Relaxed surfaces of GeGa2Ni2 (P-3m1)

Miller indices refer to the conventional cell with roughly a = 4.0 Å, c = 5.0 Å. A slab's termination, or an adsorbate's site, needn't be the most stable one. Unless it was free, the lattice is the bulk crystal's, which may come from another functional.

A (11-20) slab (8 Ga, 4 Ge and 8 Ni atoms), relaxed in RPBE:
20
Lattice="5.0111 0 0 0 7.1339 0 0 0 20.1582" pbc="T T F"
Ge 0 0 6.92
Ga 1.791 2.436 6.908
Ga 3.221 4.698 6.908
Ni 4.314 2.34 7.085
Ni 0.697 4.794 7.085
Ga 3.163 1.185 8.994
Ge 0 3.567 9.033
Ga 1.848 5.949 8.994
Ni 0.696 1.15 9.109
Ni 4.315 5.984 9.109
Ni 4.315 2.417 11.05
Ni 0.696 4.717 11.05
Ge 0 0 11.125
Ga 1.848 2.382 11.164
Ga 3.163 4.752 11.164
Ni 0.697 1.227 13.073
Ni 4.314 5.907 13.073
Ge 0 3.567 13.238
Ga 3.221 1.131 13.25
Ga 1.791 6.003 13.25

A (11-20) slab with CO added as an adsorbate (1 C, 8 Ga, 4 Ge, 8 Ni and 1 O atoms), relaxed in RPBE with the first 10 atoms held:
22
Lattice="5.0111 0 0 0 7.1339 0 0 0 20.1582" pbc="T T F"
Ge 0 0 5.67
Ga 1.791 2.436 5.658
Ga 3.221 4.698 5.658
Ni 4.314 2.34 5.835
Ni 0.697 4.794 5.835
Ga 3.163 1.185 7.744
Ga 1.848 5.949 7.744
Ge 0 3.567 7.783
Ni 0.696 1.15 7.859
Ni 4.315 5.984 7.859
Ga 1.845 2.369 9.842
Ni 4.314 2.405 9.794
Ni 0.685 4.746 9.92
Ga 3.192 4.739 9.902
Ge 4.967 7.122 9.903
Ni 0.756 1.212 11.797
Ga 1.881 6.059 11.838
Ga 3.238 1.273 11.982
Ge 0.087 3.498 11.974
Ni 4.403 5.881 12.142
C 4.309 5.906 13.921
O 4.241 5.922 15.077

A (11-20) slab with CO added as an adsorbate (1 C, 8 Ga, 4 Ge, 8 Ni and 1 O atoms), relaxed in RPBE with the first 10 atoms held:
22
Lattice="5.0111 0 0 0 7.1339 0 0 0 20.1582" pbc="T T F"
Ge 0 0 5.67
Ga 1.791 2.436 5.658
Ga 3.221 4.698 5.658
Ni 4.314 2.34 5.835
Ni 0.697 4.794 5.835
Ga 3.163 1.185 7.744
Ga 1.848 5.949 7.744
Ge 0 3.567 7.783
Ni 0.696 1.15 7.859
Ni 4.315 5.984 7.859
Ga 1.787 2.404 9.795
Ga 3.227 4.719 9.794
Ni 4.293 2.394 9.912
Ni 0.722 4.737 9.911
Ge 5.005 7.133 9.898
Ga 2.996 1.342 11.926
Ga 2.021 5.839 11.894
Ni 0.505 1.168 12.044
Ni 4.514 5.954 12.045
Ge 0.004 3.566 12.079
C 4.994 7.124 13.497
O 4.991 0.004 14.675
